Relaxed point defects in TaCa2Cu3O6 (C2/m)

Each is one defect in a periodic cell, named by the atoms that it adds and removes. Nearby atoms may have rearranged, and its site needn't be the most stable one. Unless it was free, the lattice is the bulk crystal's, which may come from another functional.

O in place of one Ca atom (Ca9Cu15O31Ta5, charge -4), loosely relaxed in r2SCAN:
60
Lattice="7.8501 0 -5.7211 0 10.1787 0 6.7907 5.0893 5.7238" pbc="T T T"
O 7.135 8.527 -4.656
O 7.022 1.221 -4.55
O 6.41 5.299 -4.539
Cu 4.049 3.718 -2.856
Cu 9.9 6.564 -2.901
Cu 6.912 8.579 -2.857
Cu 9.857 10.351 -2.866
Cu 3.916 0.074 -2.799
Cu 6.869 1.355 -2.767
Cu 6.616 5.269 -2.765
Cu 4.088 6.524 -2.79
Cu 10.046 3.544 -2.733
O 11.288 8.425 -1.325
O 9.615 6.419 -1.123
O 6.721 8.714 -1.054
O 9.947 10.515 -1.062
O 12.367 11.98 -1.072
O 3.893 3.584 -1.034
O 12.946 5.035 -0.99
O 7.086 5.108 -0.994
O 4.169 10.18 -1.011
O 6.733 11.687 -0.968
O 9.657 3.615 -0.946
O 3.974 6.597 -0.95
Ca 9.044 8.53 -0.264
Ta 11.862 10.133 -0.259
Ca 2.85 1.746 -0.008
Ta 3.007 5.066 0.04
Ta 8.811 5.114 0.018
Ca 2.937 8.433 0.026
Ta 0.029 10.1 0.023
Ta 5.89 10.169 0.05
Ca 5.887 3.394 0.051
Ca 5.956 6.837 0.127
Ca 11.84 6.824 0.082
Ca 8.82 11.912 0.197
Ca 11.736 13.562 0.284
O 2.072 6.522 1.012
O 8.074 6.698 1.026
O 7.605 10.091 1.027
O 7.922 3.674 1.121
O 4.78 5.121 1.109
O 10.49 5.187 1.13
O 5.053 8.753 1.12
O 10.949 8.755 1.064
O 1.76 10.163 1.058
O 5.014 11.649 1.069
O 10.832 11.677 1.126
O 2.359 3.638 1.185
Cu 7.937 6.49 2.824
Cu 4.357 8.655 2.829
Cu 8.016 10.102 2.779
Cu 4.674 11.859 2.849
Cu 4.859 5.006 2.926
Cu 7.789 13.804 2.926
O 5.556 9.709 4.454
O 8.389 10.227 4.516
O 7.707 6.304 4.591
O 7.66 13.624 4.72
Ca 6.735 11.543 5.511

O in place of one Ca atom (Ca9Cu15O31Ta5, charge -3, atomic moments summing to 0.9 μB), loosely relaxed in r2SCAN:
60
Lattice="7.8501 0 -5.7211 0 10.1787 0 6.7907 5.0893 5.7238" pbc="T T T"
Ta 7.855 10.08 -5.689
O 6.939 1.192 -4.588
O 7.108 8.503 -4.648
O 6.336 5.355 -4.492
Cu 4.046 3.664 -2.923
Cu 9.793 6.539 -2.876
Cu 3.925 0.072 -2.812
Cu 6.791 1.321 -2.803
Cu 10.032 3.594 -2.768
Cu 4.068 6.518 -2.814
Cu 6.891 8.576 -2.844
Cu 9.748 10.263 -2.828
Cu 6.608 5.311 -2.736
O 11.546 8.564 -1.601
O 3.873 3.59 -1.093
O 9.639 6.525 -1.072
O 12.358 11.875 -1.091
O 9.664 3.648 -0.978
O 12.944 4.96 -1.031
O 7.114 5.137 -0.989
O 3.963 6.613 -0.968
O 6.679 8.719 -1.037
O 4.132 10.157 -1.008
O 9.899 10.388 -1.024
O 6.697 11.675 -0.999
Ta 11.809 10.125 -0.206
Ca 11.85 6.835 -0.111
Ca 8.904 8.534 -0.133
Ca 2.814 1.751 -0.01
Ca 5.887 3.407 0.007
Ta 3.01 5.067 0.001
Ta 8.83 5.127 0.029
Ta 5.836 10.186 0.022
Ca 5.929 6.836 0.141
Ca 2.927 8.425 0.066
Ca 8.789 11.924 0.115
Ca 11.728 13.531 0.26
O 2.095 6.507 1.044
O 10.95 8.687 0.975
O 7.555 10.14 1.035
O 4.981 11.677 1.046
O 7.941 3.687 1.115
O 4.777 5.1 1.08
O 10.517 5.193 1.108
O 8.045 6.68 1.058
O 1.73 10.145 1.083
O 10.778 11.624 1.089
O 2.358 3.649 1.154
O 5.051 8.77 1.196
Cu 7.898 6.484 2.849
Cu 7.908 10.14 2.794
Cu 4.679 11.839 2.832
Cu 4.883 4.9 2.886
Cu 7.792 13.78 2.926
Cu 5.241 9.048 3.067
O 8.372 10.274 4.506
O 7.671 6.297 4.612
O 5.726 9.572 4.748
O 7.662 13.611 4.727
Ca 6.757 11.566 5.608

O in place of one Cu atom (Ca10Cu14O31Ta5, charge +1, atomic moments summing to 2 μB), loosely relaxed in r2SCAN:
60
Lattice="7.8501 0 -5.7211 0 10.1787 0 6.7907 5.0893 5.7238" pbc="T T T"
Ca 7.869 3.375 -5.575
Ca 7.868 6.802 -5.576
O 7.005 1.442 -4.637
O 7.006 8.737 -4.638
O 6.357 5.095 -4.448
O 5.717 5.106 -3.139
Cu 4.209 3.726 -2.93
Cu 9.915 3.657 -2.86
Cu 4.199 6.449 -2.936
Cu 9.91 6.523 -2.86
Cu 3.982 10.179 -2.866
Cu 9.751 10.179 -2.938
Cu 6.82 1.362 -2.834
Cu 6.82 8.812 -2.836
O 3.828 3.645 -1.134
O 9.665 3.612 -1.062
O 12.963 5.089 -1.075
O 3.832 6.53 -1.139
O 9.663 6.568 -1.063
O 4.186 10.176 -1.06
O 9.917 10.177 -1.136
O 6.693 8.71 -1.029
O 12.662 8.728 -1.014
O 6.69 11.645 -1.029
O 12.657 11.628 -1.016
O 7.111 5.088 -0.912
Ta 11.603 10.175 -0.202
Ca 2.957 1.705 -0.052
Ca 5.904 3.411 0.041
Ta 2.955 5.086 -0.037
Ta 8.755 5.089 -0.037
Ca 5.905 6.768 0.038
Ca 11.719 6.771 0.009
Ca 2.957 8.472 -0.046
Ca 8.749 8.451 0.019
Ta 5.859 10.176 0.043
Ca 8.747 11.906 0.01
Ca 11.72 13.588 0.008
O 2.156 3.609 1.041
O 2.151 6.566 1.038
O 10.849 8.732 0.965
O 1.737 10.18 0.99
O 10.847 11.627 0.964
O 8.012 3.586 1.104
O 4.61 5.091 1.056
O 10.534 5.088 1.075
O 8.011 6.588 1.104
O 5.003 8.696 1.072
O 7.554 10.177 1.107
O 5.005 11.659 1.071
Cu 4.798 5.089 2.861
Cu 7.822 6.572 2.896
Cu 4.919 8.775 2.886
Cu 7.69 10.178 2.925
Cu 4.936 11.588 2.887
Cu 7.818 13.784 2.896
O 7.616 6.612 4.698
O 7.976 10.178 4.728
O 7.616 13.746 4.699
Ta 6.795 5.091 5.699

O in place of one Cu atom (Ca10Cu14O31Ta5, charge -1), loosely relaxed in r2SCAN:
60
Lattice="7.8501 0 -5.7211 0 10.1787 0 6.7907 5.0893 5.7238" pbc="T T T"
Ca 7.832 3.419 -5.522
O 6.845 5.388 -4.678
O 7.06 8.701 -4.713
O 7.002 1.433 -4.627
O 6.04 4.337 -4.016
Cu 9.837 6.509 -2.888
Cu 6.798 8.754 -2.909
Cu 6.846 1.369 -2.818
Cu 9.904 3.576 -2.824
Cu 3.896 10.154 -2.831
Cu 9.877 10.277 -2.841
O 3.775 3.635 -1.081
O 12.954 5.108 -1.056
O 9.673 6.513 -1.086
O 6.6 8.707 -1.097
O 9.656 3.583 -1.029
O 7.093 5.103 -0.987
O 3.764 6.604 -1.004
O 12.602 8.726 -0.952
O 4.142 10.167 -1.021
O 10.079 10.192 -1.034
O 6.715 11.635 -1.01
O 12.502 11.649 -1.036
Ca 8.738 8.46 -0.197
Ca 2.932 1.725 -0.037
Ca 5.882 3.408 -0.044
Ta 2.928 5.087 -0.008
Ta 8.725 5.083 -0.049
Ca 5.873 6.766 0.011
Ta 5.845 10.172 0.038
Ca 8.811 11.849 0.028
Ca 11.719 13.571 0.041
Ca 11.68 6.792 0.087
Ca 2.942 8.497 0.106
Ta 11.727 10.144 0.149
O 2.037 6.559 1.018
O 10.607 8.645 0.996
O 7.56 10.117 1.048
O 2.125 3.615 1.083
O 7.965 3.567 1.051
O 4.62 5.078 1.062
O 10.48 5.076 1.094
O 7.981 6.606 1.051
O 5.033 8.705 1.127
O 1.705 10.244 1.083
O 4.993 11.661 1.064
O 10.881 11.656 1.121
Cu 10.516 8.654 2.816
Cu 7.842 10.034 2.847
Cu 4.797 5.089 2.874
Cu 7.858 6.687 2.865
Cu 4.9 8.746 2.949
Cu 4.715 11.625 2.871
Cu 10.641 11.715 2.912
Cu 7.936 13.835 2.855
O 7.615 6.643 4.68
O 8.031 10.117 4.657
O 7.731 13.88 4.655
Ca 6.827 11.954 5.493
Ta 6.805 5.132 5.712

O in place of one Cu atom (Ca10Cu14O31Ta5, charge -3), loosely relaxed in r2SCAN:
60
Lattice="7.8501 0 -5.7211 0 10.1787 0 6.7907 5.0893 5.7238" pbc="T T T"
Ca 7.838 3.252 -5.505
O 6.842 1.29 -4.76
O 7.057 8.593 -4.674
O 6.524 5.109 -4.569
Cu 6.505 1.505 -2.94
Cu 4.024 3.397 -2.884
Cu 7.142 4.311 -2.944
Cu 9.805 6.446 -2.883
Cu 9.917 9.99 -2.926
Cu 3.926 0.186 -2.795
Cu 9.895 3.688 -2.846
O 8.119 2.713 -2.613
O 3.804 3.52 -1.086
O 12.889 4.921 -1.091
O 3.754 6.478 -1.101
O 9.565 6.589 -1.08
O 10.043 10.059 -1.116
O 6.422 11.539 -1.073
O 9.888 3.796 -0.969
O 7.099 5.064 -1.009
O 12.616 8.692 -1.002
O 4.089 10.079 -1.002
O 12.504 11.644 -0.977
O 6.678 8.642 -0.943
Ca 8.722 11.936 -0.585
Ca 11.681 6.722 -0.149
Ca 2.893 8.386 -0.052
Ca 2.913 1.594 0.008
Ca 5.872 3.303 0.02
Ta 2.925 4.982 -0.034
Ta 8.767 5.075 -0.002
Ca 5.857 6.732 -0.028
Ca 8.741 8.484 0.015
Ta 5.856 10.056 0.018
Ca 14.61 11.8 0.007
Ta 14.564 15.108 0.032
Ta 11.695 10.147 0.07
Ca 11.702 13.539 0.294
O 2.172 3.53 1.014
O 8.007 3.483 0.97
O 4.627 5.027 1.02
O 2.067 6.47 1.016
O 10.85 8.605 1.026
O 1.682 10.056 1.023
O 7.569 10.255 1.041
O 10.67 11.572 1.006
O 10.456 5.198 1.142
O 7.934 6.557 1.098
O 4.905 8.601 1.097
O 4.953 11.602 1.131
Cu 4.686 4.919 2.849
Cu 7.818 10.239 2.845
Cu 10.448 11.536 2.807
Cu 7.862 13.639 2.789
Cu 7.839 6.534 2.914
Cu 4.759 8.703 2.899
Cu 4.765 11.63 2.924
O 7.624 13.689 4.591
O 7.609 6.516 4.712
O 7.987 10.066 4.663

O in place of one Cu atom (Ca10Cu14O31Ta5, charge -2, atomic moments summing to 1 μB), loosely relaxed in r2SCAN:
60
Lattice="7.8501 0 -5.7211 0 10.1787 0 6.7907 5.0893 5.7238" pbc="T T T"
Ca 7.814 6.709 -5.691
Ca 7.835 3.257 -5.521
O 6.834 1.292 -4.735
O 7.045 8.604 -4.678
O 6.535 5.062 -4.568
Cu 6.64 1.491 -2.908
Cu 3.962 3.479 -2.881
Cu 7.114 4.37 -2.871
Cu 9.805 6.469 -2.879
Cu 9.914 9.992 -2.921
Cu 3.855 0.097 -2.8
Cu 9.862 3.65 -2.84
O 8.157 2.692 -2.732
O 3.811 3.531 -1.075
O 12.898 4.943 -1.102
O 3.74 6.509 -1.113
O 9.555 6.562 -1.078
O 10.042 10.052 -1.113
O 6.471 11.585 -1.07
O 9.847 3.755 -0.992
O 7.092 5.014 -0.995
O 6.68 8.667 -0.982
O 12.6 8.677 -1.019
O 4.095 10.093 -1.014
O 12.516 11.622 -0.982
Ca 8.737 11.909 -0.503
Ta 2.92 5.006 -0.074
Ca 5.853 6.743 -0.075
Ca 11.675 6.72 -0.147
Ca 2.904 1.613 0.015
Ta 8.761 5.071 0.019
Ca 2.895 8.396 -0.011
Ca 8.736 8.481 0.01
Ta 5.859 10.058 -0.004
Ta 14.57 15.103 0.031
Ca 5.851 3.301 0.11
Ta 11.703 10.129 0.065
Ca 11.713 13.528 0.245
O 8.016 3.482 0.999
O 2.168 3.571 1.032
O 4.609 5.066 1.021
O 2.07 6.464 1.027
O 10.843 8.599 1.034
O 1.672 10.078 1.031
O 7.569 10.262 1.028
O 10.681 11.571 0.994
O 10.465 5.161 1.129
O 7.915 6.542 1.088
O 4.937 8.611 1.078
O 4.947 11.576 1.124
Cu 4.766 4.988 2.833
Cu 7.808 10.251 2.836
Cu 10.425 11.549 2.791
Cu 7.9 13.64 2.82
Cu 7.805 6.527 2.909
Cu 4.759 8.677 2.881
Cu 4.782 11.575 2.92
O 7.634 13.689 4.616
O 7.602 6.518 4.711
O 7.977 10.076 4.656

O in place of one Ta atom (Ca10Cu15O31Ta4, charge -1), loosely relaxed in r2SCAN:
60
Lattice="7.8501 0 -5.7211 0 10.1787 0 6.7907 5.0893 5.7238" pbc="T T T"
O 6.591 5.069 -4.672
O 6.8 1.877 -4.499
O 6.742 8.231 -4.471
Cu 9.805 3.623 -2.886
Cu 3.949 3.652 -2.856
Cu 6.792 5.058 -2.873
Cu 3.974 6.533 -2.86
Cu 9.844 6.57 -2.885
Cu 6.775 1.599 -2.799
Cu 6.722 8.481 -2.774
Cu 10.169 10.205 -2.81
O 3.822 3.641 -1.054
O 9.644 3.597 -1.083
O 7.071 5.083 -1.085
O 12.883 5.077 -1.103
O 3.808 6.572 -1.061
O 9.666 6.564 -1.084
O 12.486 8.701 -1.063
O 4.23 10.183 -1.112
O 12.496 11.634 -1.058
O 6.706 8.714 -0.994
O 9.978 10.177 -1.006
O 6.712 11.638 -1.007
O 14.101 5.097 -0.419
Ca 2.867 1.68 -0.067
Ta 8.795 5.085 -0.084
Ca 2.835 8.536 -0.08
Ca 5.852 3.382 0.002
Ta 2.922 5.101 -0.027
Ca 5.844 6.798 -0.007
Ca 8.778 8.482 -0.034
Ta 11.709 10.169 0.037
Ca 8.774 11.867 -0.014
Ca 14.627 11.909 -0.007
Ca 11.734 6.798 0.094
Ta 5.818 10.176 0.055
Ca 11.725 13.539 0.074
O 2.11 3.644 1.038
O 7.947 3.627 1.004
O 4.668 5.098 1.049
O 10.443 5.082 1.039
O 2.117 6.568 1.036
O 7.944 6.553 0.976
O 4.99 8.687 1.056
O 10.808 8.698 1.062
O 7.566 10.172 1.067
O 10.811 11.643 1.058
O 5.014 11.674 1.062
O 2.239 10.198 1.191
Cu 4.986 5.143 2.815
Cu 10.743 5.085 2.826
Cu 7.833 6.66 2.77
Cu 4.683 8.753 2.846
Cu 7.795 13.767 2.801
Cu 7.811 10.18 2.854
Cu 4.726 11.59 2.854
O 7.761 6.858 4.478
O 7.669 13.568 4.513
O 8.052 10.193 4.645
Ca 6.788 8.44 5.689

O in place of one Ta atom (Ca10Cu15O31Ta4, charge -3, atomic moments summing to 1.9 μB), loosely relaxed in r2SCAN:
60
Lattice="7.8501 0 -5.7211 0 10.1787 0 6.7907 5.0893 5.7238" pbc="T T T"
O 7.174 8.939 -5.186
O 6.622 5.122 -4.66
O 6.787 1.99 -4.468
O 6.592 7.868 -4.338
Cu 9.931 3.679 -2.891
Cu 6.821 5.174 -2.86
Cu 9.919 6.53 -2.888
Cu 3.983 6.65 -2.857
Cu 3.955 10.178 -2.874
Cu 6.756 1.748 -2.766
Cu 10.151 10.231 -2.804
Cu 6.618 8.322 -2.641
O 12.315 5.197 -1.25
O 3.848 3.641 -1.081
O 9.631 3.635 -1.105
O 7.067 5.156 -1.068
O 9.632 6.625 -1.098
O 4.273 10.188 -1.091
O 12.503 11.648 -1.073
O 3.888 6.602 -1.048
O 12.51 8.771 -1.032
O 10.001 10.215 -1.003
O 6.724 11.655 -0.992
O 6.73 8.721 -0.919
Ca 2.886 1.706 -0.07
Ta 2.951 5.116 -0.095
Ta 8.823 5.137 -0.096
Ca 8.809 11.911 -0.067
Ca 11.773 13.634 -0.052
Ca 0.017 3.369 -0.006
Ca 5.869 3.421 -0.04
Ca 2.915 8.534 0.017
Ca 8.814 8.516 -0.039
Ca 5.877 6.817 0.102
Ca 11.782 6.816 0.087
Ta 5.852 10.223 0.082
Ta 11.734 10.22 0.083
O 7.93 3.649 0.928
O 2.165 3.678 1.026
O 4.686 5.089 0.973
O 2.13 6.548 1.023
O 7.983 6.583 0.985
O 10.804 8.748 1.05
O 7.617 10.226 1.041
O 10.416 5.094 1.069
O 5.042 8.731 1.105
O 5.04 11.725 1.063
O 10.801 11.697 1.055
O 2.262 10.233 1.194
Cu 7.999 13.584 2.695
Cu 4.489 5.136 2.761
Cu 7.959 6.851 2.761
Cu 10.698 8.737 2.845
Cu 7.876 10.155 2.821
Cu 4.712 11.649 2.843
Cu 4.748 8.787 2.888
O 8.042 13.276 4.376
O 7.879 7.046 4.469
O 8.075 10.191 4.614
Ca 6.821 11.931 5.588

O in place of one Ta atom (Ca10Cu15O31Ta4, charge -5), loosely relaxed in r2SCAN:
60
Lattice="7.8501 0 -5.7211 0 10.1787 0 6.7907 5.0893 5.7238" pbc="T T T"
O 6.631 5.085 -4.702
O 6.804 2.154 -4.386
O 6.808 8.002 -4.378
Cu 3.94 3.56 -2.858
Cu 9.824 3.63 -2.885
Cu 6.896 5.088 -2.902
Cu 9.83 6.549 -2.885
Cu 3.946 6.615 -2.857
Cu 10.108 10.188 -2.797
Cu 6.773 1.873 -2.69
Cu 6.776 8.308 -2.687
O 11.894 5.076 -1.335
O 3.872 3.605 -1.053
O 9.607 3.565 -1.085
O 7.084 5.094 -1.093
O 3.871 6.579 -1.053
O 9.613 6.619 -1.084
O 4.277 10.181 -1.073
O 12.505 8.709 -1.05
O 9.996 10.182 -0.985
O 12.508 11.649 -1.048
O 6.75 8.731 -0.943
O 6.751 11.637 -0.942
O 13.18 5.096 -0.526
Ta 2.958 5.091 -0.09
Ta 8.833 5.091 -0.102
Ca 2.895 1.67 -0.009
Ca 5.899 3.384 -0.008
Ca 5.897 6.804 -0.007
Ca 2.888 8.517 -0.011
Ca 8.825 8.482 -0.009
Ca 8.825 11.88 -0.004
Ta 5.871 10.183 0.078
Ta 11.749 10.179 0.054
Ca 11.835 6.768 0.151
Ca 11.845 13.591 0.167
O 4.749 5.093 0.922
O 7.953 6.548 0.95
O 7.954 3.638 0.951
O 2.167 3.664 1.038
O 2.169 6.518 1.038
O 10.403 5.093 1.095
O 5.058 8.677 1.083
O 10.827 8.72 1.065
O 7.623 10.179 1.069
O 10.83 11.639 1.066
O 5.06 11.687 1.085
O 2.235 10.182 1.189
Cu 4.4 5.076 2.667
Cu 8.006 6.831 2.731
Cu 8.002 13.528 2.73
Cu 7.864 10.161 2.85
Cu 10.675 5.092 2.883
Cu 4.734 8.761 2.866
Cu 4.734 11.603 2.868
O 7.977 7.059 4.445
O 7.971 13.293 4.444
O 8.092 10.174 4.634
Ca 6.827 8.421 5.652
Ca 6.83 11.924 5.651

O in place of one Ta atom (Ca10Cu15O31Ta4, charge -2, atomic moments summing to 2.8 μB), loosely relaxed in r2SCAN:
60
Lattice="7.8501 0 -5.7211 0 10.1787 0 6.7907 5.0893 5.7238" pbc="T T T"
O 7.203 8.988 -5.189
O 6.624 5.136 -4.659
O 6.799 1.985 -4.459
O 6.629 7.92 -4.362
Cu 9.92 3.67 -2.889
Cu 6.824 5.195 -2.861
Cu 9.926 6.519 -2.887
Cu 3.963 10.17 -2.878
Cu 6.753 1.732 -2.766
Cu 4.003 6.647 -2.846
Cu 10.188 10.228 -2.811
Cu 6.577 8.348 -2.658
O 12.338 5.173 -1.244
O 3.838 3.636 -1.082
O 9.628 3.63 -1.102
O 7.071 5.161 -1.07
O 9.648 6.62 -1.096
O 4.271 10.19 -1.093
O 12.506 11.648 -1.077
O 3.886 6.597 -1.041
O 12.517 8.765 -1.025
O 10.009 10.224 -1.012
O 6.729 11.655 -0.996
O 6.717 8.715 -0.929
Ca 2.89 1.705 -0.073
Ta 2.947 5.115 -0.087
Ta 8.825 5.135 -0.098
Ca 8.812 8.522 -0.055
Ca 0.02 3.383 0.001
Ca 5.866 3.423 -0.044
Ca 2.925 8.526 0.011
Ca 8.811 11.906 -0.049
Ca 11.755 13.621 -0.05
Ca 5.877 6.815 0.106
Ca 11.775 6.816 0.087
Ta 5.85 10.217 0.081
Ta 11.733 10.219 0.083
O 7.926 3.656 0.93
O 2.162 3.67 1.029
O 4.68 5.085 0.982
O 2.123 6.55 1.025
O 7.991 6.587 0.993
O 7.612 10.217 1.043
O 10.42 5.09 1.066
O 5.037 8.734 1.111
O 10.806 8.746 1.051
O 5.03 11.72 1.058
O 10.816 11.698 1.066
O 2.237 10.224 1.193
Cu 7.998 13.598 2.693
Cu 4.464 5.132 2.768
Cu 7.953 6.822 2.771
Cu 10.69 8.747 2.845
Cu 7.869 10.152 2.823
Cu 4.706 11.645 2.839
Cu 4.749 8.794 2.895
O 8.042 13.292 4.368
O 7.849 7.018 4.472
O 8.074 10.187 4.613
Ca 6.822 11.929 5.571

O in place of one Ta atom (Ca10Cu15O31Ta4, charge -4, atomic moments summing to 0.9 μB), loosely relaxed in r2SCAN:
60
Lattice="7.8501 0 -5.7211 0 10.1787 0 6.7907 5.0893 5.7238" pbc="T T T"
O 6.63 5.09 -4.698
O 6.795 2.135 -4.392
O 6.799 8.04 -4.393
Cu 9.868 3.644 -2.878
Cu 6.891 5.096 -2.905
Cu 9.864 6.538 -2.884
Cu 3.916 6.591 -2.853
Cu 10.097 10.185 -2.795
Cu 6.783 1.781 -2.718
Cu 6.787 8.398 -2.72
O 12.004 5.087 -1.307
O 3.863 3.602 -1.051
O 9.633 3.573 -1.081
O 7.082 5.093 -1.103
O 3.867 6.581 -1.051
O 9.631 6.606 -1.087
O 4.277 10.179 -1.078
O 6.75 8.733 -0.966
O 12.503 8.706 -1.047
O 9.993 10.181 -0.986
O 6.753 11.627 -0.964
O 12.502 11.651 -1.047
O 13.206 5.091 -0.421
Ta 2.954 5.092 -0.089
Ta 8.825 5.091 -0.102
Ca 2.889 1.668 -0.01
Ca 5.89 3.382 -0.007
Ca 5.891 6.801 -0.002
Ca 2.888 8.516 -0.009
Ca 8.823 8.481 -0.014
Ta 11.741 10.178 0.044
Ca 8.821 11.877 -0.008
Ta 5.854 10.18 0.091
Ca 11.793 6.781 0.154
Ca 11.795 13.578 0.158
O 7.947 3.635 0.948
O 4.743 5.091 0.93
O 7.952 6.548 0.947
O 2.168 3.666 1.043
O 2.164 6.519 1.038
O 10.394 5.092 1.094
O 5.059 8.675 1.081
O 10.824 8.722 1.072
O 7.616 10.175 1.059
O 10.827 11.636 1.073
O 5.059 11.685 1.081
O 2.227 10.181 1.194
Cu 4.491 5.089 2.69
Cu 7.994 6.821 2.73
Cu 7.991 13.539 2.73
Cu 7.859 10.156 2.842
Cu 10.669 5.091 2.881
Cu 10.698 8.674 2.871
Cu 4.74 8.758 2.867
Cu 4.736 11.604 2.867
O 7.96 7.048 4.441
O 7.964 13.3 4.439
O 8.086 10.175 4.629
Ca 6.832 8.431 5.638
Ca 6.829 11.922 5.633

Ca in place of one O atom (Ca11Cu15O29Ta5, charge +2), loosely relaxed in r2SCAN:
60
Lattice="7.8501 0 -5.7211 0 10.1787 0 6.7907 5.0893 5.7238" pbc="T T T"
O 6.946 1.482 -4.728
O 6.584 5.098 -4.739
O 7.098 8.752 -4.503
Cu 10.088 10.762 -3.36
Cu 6.835 1.515 -2.916
Cu 9.888 3.461 -2.919
Cu 4.167 3.679 -2.851
Cu 6.786 5.031 -2.932
Cu 6.109 9.055 -2.858
Cu 10.018 6.052 -2.842
Ca 8.788 8.51 -2.562
O 12.577 8.691 -1.15
O 4.194 10.151 -1.158
O 9.662 3.603 -1.111
O 3.86 3.71 -1.073
O 7.112 5.047 -1.138
O 12.92 5.005 -1.07
O 3.78 6.605 -1.092
O 9.525 6.67 -1.111
O 6.924 8.759 -1.103
O 9.932 9.974 -1.091
O 6.706 11.694 -1.112
O 12.488 11.663 -1.128
Ca 3.003 1.774 -0.189
Ta 8.767 5.056 -0.062
Ca 5.904 6.799 -0.117
Ca 11.669 6.816 -0.099
Ta 11.664 10.137 -0.133
Ta 5.901 10.21 -0.054
Ca 8.793 11.847 -0.105
Ta 2.953 5.133 -0.01
Ta 14.521 5.098 -0.035
Ca 2.991 8.483 -0.03
Ca 5.89 3.415 0.054
Ca 11.674 13.512 0.055
Ca 8.786 8.483 0.565
O 5.085 8.699 0.945
O 2.128 3.617 0.99
O 10.486 5.127 0.972
O 4.654 5.166 1.048
O 5.009 11.645 0.97
O 10.828 11.588 0.995
O 8.002 3.619 1.062
O 7.894 6.456 1.083
O 2.079 6.597 1.084
O 10.989 8.67 1.066
O 7.517 10.301 1.097
Cu 4.782 5.094 2.849
Cu 10.698 5.064 2.777
Cu 4.858 8.76 2.757
Cu 4.671 11.613 2.767
Cu 10.749 11.682 2.815
Cu 7.781 6.365 2.903
Cu 7.749 10.33 2.893
Cu 7.871 13.821 2.902
O 7.674 6.492 4.731
O 8.036 10.217 4.67
O 7.679 13.84 4.752
Ca 6.799 8.493 5.71
Ca 6.763 11.866 5.677

Ca in place of one O atom (Ca11Cu15O29Ta5, charge +4), loosely relaxed in r2SCAN:
60
Lattice="7.8501 0 -5.7211 0 10.1787 0 6.7907 5.0893 5.7238" pbc="T T T"
Ca 7.832 6.791 -5.694
O 7.015 1.393 -4.753
O 6.59 5.042 -4.745
O 7.195 8.82 -4.596
Cu 6.854 1.468 -2.934
Cu 9.796 3.445 -2.892
Cu 4.02 3.675 -2.856
Cu 6.818 5.027 -2.943
Cu 10.099 5.859 -2.867
Cu 6.555 8.958 -2.859
Ca 9.289 8.413 -2.699
Cu 10.519 11.325 -2.395
O 7.116 5.092 -1.162
O 9.565 6.659 -1.168
O 12.503 8.685 -1.179
O 9.914 10.013 -1.164
O 4.168 10.231 -1.163
O 9.626 3.56 -1.09
O 3.763 3.694 -1.071
O 12.714 5.016 -1.128
O 3.785 6.481 -1.135
O 6.688 11.659 -1.124
O 12.536 11.679 -1.107
O 6.837 8.75 -1.041
Ca 3.02 8.411 -0.395
Ca 3.013 1.8 -0.175
Ca 5.867 3.427 -0.07
Ta 8.748 5.088 -0.065
Ca 5.876 6.8 -0.094
Ta 11.715 10.117 -0.053
Ta 5.849 10.211 -0.056
Ta 2.927 5.122 0.038
Ca 11.629 6.822 -0.007
Ca 8.703 11.865 0.03
Ca 11.618 13.502 0.112
Ca 8.708 8.518 0.464
O 4.911 8.721 0.918
O 2.074 3.572 1.03
O 7.93 3.657 1.034
O 4.66 5.126 1.009
O 10.459 5.117 0.971
O 10.799 11.564 0.962
O 4.993 11.691 0.993
O 7.899 6.485 1.066
O 2.132 6.692 1.121
O 10.915 8.701 1.057
O 7.426 10.272 1.158
Cu 4.777 8.716 2.727
Cu 4.772 5.056 2.787
Cu 10.778 5.142 2.756
Cu 10.7 11.528 2.779
Cu 4.935 11.731 2.801
Cu 7.784 6.366 2.886
Cu 7.738 13.852 2.854
Cu 7.685 10.326 2.951
O 7.705 6.446 4.725
O 8.01 10.239 4.731
O 7.628 13.816 4.703
Ta 6.519 5.083 5.457
Ca 6.791 8.455 5.643

Ca in place of one O atom (Ca11Cu15O29Ta5, charge +3, atomic moments summing to 0.5 μB), loosely relaxed in r2SCAN:
60
Lattice="7.8501 0 -5.7211 0 10.1787 0 6.7907 5.0893 5.7238" pbc="T T T"
O 6.98 1.431 -4.747
O 6.59 5.066 -4.748
O 7.158 8.802 -4.521
Cu 6.856 1.51 -2.934
Cu 9.854 3.449 -2.904
Cu 4.101 3.664 -2.863
Cu 6.798 5.007 -2.942
Cu 6.125 9.112 -2.885
Cu 10.022 6.071 -2.849
Cu 10.269 10.999 -2.791
Ca 8.79 8.522 -2.576
O 7.117 5.054 -1.155
O 12.568 8.691 -1.17
O 4.175 10.181 -1.151
O 9.645 3.595 -1.096
O 3.816 3.663 -1.079
O 12.806 5.005 -1.112
O 3.786 6.552 -1.124
O 9.518 6.681 -1.119
O 6.922 8.762 -1.126
O 9.928 10.007 -1.136
O 6.719 11.679 -1.13
O 12.542 11.677 -1.112
Ta 14.425 5.081 -0.172
Ca 3.014 1.766 -0.104
Ta 8.757 5.068 -0.061
Ca 5.903 6.788 -0.128
Ca 11.642 6.834 -0.074
Ca 3.016 8.431 -0.148
Ta 11.711 10.139 -0.117
Ta 5.898 10.204 -0.072
Ca 5.887 3.412 -0.006
Ta 2.947 5.108 -0.014
Ca 8.768 11.86 -0.031
Ca 11.633 13.502 0.069
Ca 8.769 8.483 0.549
O 5.055 8.696 0.92
O 2.109 3.61 1.006
O 4.662 5.14 1.011
O 10.476 5.135 0.978
O 10.968 8.697 1.05
O 10.834 11.576 0.975
O 5.042 11.651 0.979
O 7.975 3.634 1.06
O 7.888 6.463 1.086
O 2.111 6.607 1.075
O 7.496 10.276 1.1
Cu 4.867 8.737 2.737
Cu 4.76 5.083 2.803
Cu 10.698 5.108 2.781
Cu 10.743 11.623 2.79
Cu 4.806 11.66 2.786
Cu 7.786 6.357 2.908
Cu 7.729 10.304 2.896
Cu 7.818 13.832 2.891
O 7.71 6.454 4.747
O 8.029 10.209 4.674
O 7.667 13.822 4.744
Ca 6.81 8.469 5.68
Ca 6.788 11.861 5.712
